Relaxed structures: Pm-3m HfRu(110) on Fd-3m MgAl2O4(110)

3 cells of HfRu(110) on 1 of MgAl2O4(110), with [1-11] along [1-10]; the film is strained by +2.2% and +2.2% in the plane and −1.7% along its normal. The learned potential PET-MAD placed the film on the substrate, for up to three pairs of terminations. DFT then relaxed up to 6 Å on each side of the interface, with the rest of the substrate held and the rest of the film rigid, and the same atoms of each slab alone.

The interface (28 Al, 18 Hf, 14 Mg, 56 O and 18 Ru atoms), relaxed in r2SCAN+rVV10:
134
Lattice="5.7005 0 0 0 8.0617 0 0 0 46.08" pbc="T T F"
O 3.697 4.549 6.665
O 2.929 1.198 6.87
Al 3.006 3.001 6.998
O 1.476 2.97 7.928
Mg 5.477 4.125 7.917
Mg 2.95 5.984 7.864
Al 1.571 0.89 8.144
O 1.402 7.169 8.073
O 4.378 7.204 8.181
Al 4.166 0.88 8.286
O 4.21 2.736 8.329
O 0.067 0.906 9.205
Al 0.059 6.991 9.357
O 2.78 1.151 9.487
Al 2.868 3.035 9.632
O 2.862 4.902 9.612
O 0.004 5.119 9.585
Mg 0.008 1.99 10.869
O 1.563 3.14 10.926
Al 1.419 5.048 10.893
Al 4.286 5.063 10.906
O 1.259 6.923 10.897
O 4.456 6.942 10.918
O 4.139 3.13 10.978
Mg 2.849 7.974 10.972
O 2.85 4.93 12.18
O 0 5.147 12.18
Al 2.85 3.023 12.333
Al 0 7.054 12.333
O 0 0.899 12.487
O 2.85 1.116 12.487
Al 1.425 1.008 13.759
Al 4.275 1.008 13.759
O 1.578 2.915 13.759
O 4.122 2.915 13.759
Mg 0 4.031 13.759
Mg 2.85 6.046 13.759
O 1.272 7.162 13.759
O 4.429 7.162 13.759
O 0 0.899 15.03
O 2.85 1.116 15.03
Al 2.85 3.023 15.184
Al 0 7.054 15.184
O 2.85 4.93 15.337
O 0 5.147 15.337
Mg 2.85 0 16.609
Mg 0 2.015 16.609
O 1.578 3.131 16.609
O 4.122 3.131 16.609
Al 1.425 5.039 16.609
Al 4.275 5.039 16.609
O 1.272 6.946 16.609
O 4.429 6.946 16.609
O 2.85 4.93 17.881
O 0 5.147 17.881
Al 2.85 3.023 18.034
Al 0 7.054 18.034
O 0 0.899 18.187
O 2.85 1.116 18.187
Al 1.425 1.008 19.459
Al 4.275 1.008 19.459
O 1.578 2.915 19.459
O 4.122 2.915 19.459
Mg 0 4.031 19.459
Mg 2.85 6.046 19.459
O 1.272 7.162 19.459
O 4.429 7.162 19.459
O 0 0.899 20.731
O 2.85 1.116 20.731
Al 2.85 3.023 20.884
Al 0 7.054 20.884
O 2.85 4.93 21.037
O 0 5.147 21.037
Mg -0.001 2.007 22.328
O 1.567 3.13 22.281
O 4.127 3.127 22.289
Al 1.412 5.042 22.309
Al 4.286 5.04 22.312
O 1.256 6.935 22.316
O 4.441 6.939 22.322
Mg 2.844 8.023 22.285
O 2.85 4.899 23.562
O 0 5.115 23.642
Al 2.837 3.019 23.655
O 2.843 1.151 23.824
Al 5.694 7.019 23.846
O 0.003 0.977 23.991
Mg 2.82 6.129 25.024
Al 1.491 0.956 25.123
Al 4.216 0.95 25.051
O 1.592 2.899 25.116
O 4.136 2.889 25.119
O 1.319 7.245 25.07
O 4.342 7.227 25.082
Mg 5.691 4.074 25.347
O 2.926 0.971 26.442
Al 2.885 3.261 26.385
O 2.719 5.065 26.621
Hf 3.444 7.591 27.978
Hf 5.348 2.193 28.247
Ru 4.369 4.719 28.221
Hf 1.377 4.939 28.215
Ru 0.447 7.608 28.317
Ru 2.317 2.071 28.372
Ru 4.281 0.771 30.423
Ru 0.503 3.485 30.444
Hf 3.335 3.489 30.416
Ru 2.402 6.163 30.416
Hf 5.202 6.189 30.386
Hf 1.455 0.724 30.454
Ru 2.392 2.131 32.679
Hf 5.241 2.128 32.672
Hf 1.437 4.828 32.669
Ru 4.298 4.818 32.673
Ru 0.488 7.501 32.685
Hf 3.349 7.499 32.681
Hf 1.444 0.784 34.9
Ru 4.294 0.784 34.9
Ru 0.494 3.471 34.9
Hf 3.344 3.471 34.9
Ru 2.394 6.158 34.9
Hf 5.244 6.158 34.9
Ru 2.395 2.126 37.155
Hf 5.248 2.13 37.193
Hf 1.448 4.817 37.193
Ru 4.296 4.813 37.155
Ru 0.495 7.5 37.155
Hf 3.348 7.504 37.193
Ru 4.303 0.78 39.229
Ru 0.503 3.467 39.229
Ru 2.403 6.154 39.229
Hf 1.447 0.789 39.416
Hf 3.348 3.476 39.416
Hf 5.248 6.163 39.416

The strained slab of Pm-3m HfRu(110) alone (18 Hf and 18 Ru atoms), relaxed in r2SCAN+rVV10:
36
Lattice="5.7005 0 0 0 8.0617 0 0 0 25.6" pbc="T T F"
Hf 5.214 2.062 7.219
Hf 1.413 4.75 7.219
Hf 3.314 7.436 7.219
Ru 2.352 2.071 7.373
Ru 4.252 4.758 7.373
Ru 0.452 7.444 7.373
Hf 1.41 0.721 9.422
Hf 3.31 3.408 9.422
Hf 5.21 6.096 9.422
Ru 4.259 0.721 9.458
Ru 0.458 3.408 9.458
Ru 2.359 6.096 9.458
Ru 2.359 2.064 11.704
Hf 5.21 2.065 11.688
Hf 1.409 4.752 11.688
Ru 4.259 4.752 11.704
Ru 0.459 7.439 11.704
Hf 3.309 7.44 11.688
Hf 1.411 0.72 13.917
Ru 4.261 0.72 13.917
Ru 0.461 3.407 13.917
Hf 3.311 3.407 13.917
Ru 2.361 6.094 13.917
Hf 5.211 6.094 13.917
Ru 2.363 2.062 16.173
Hf 5.215 2.066 16.211
Ru 4.263 4.749 16.173
Hf 1.415 4.753 16.211
Ru 0.463 7.437 16.173
Hf 3.315 7.44 16.211
Ru 4.27 0.716 18.247
Ru 0.47 3.403 18.247
Ru 2.37 6.09 18.247
Hf 1.415 0.725 18.434
Hf 3.315 3.412 18.434
Hf 5.215 6.1 18.434
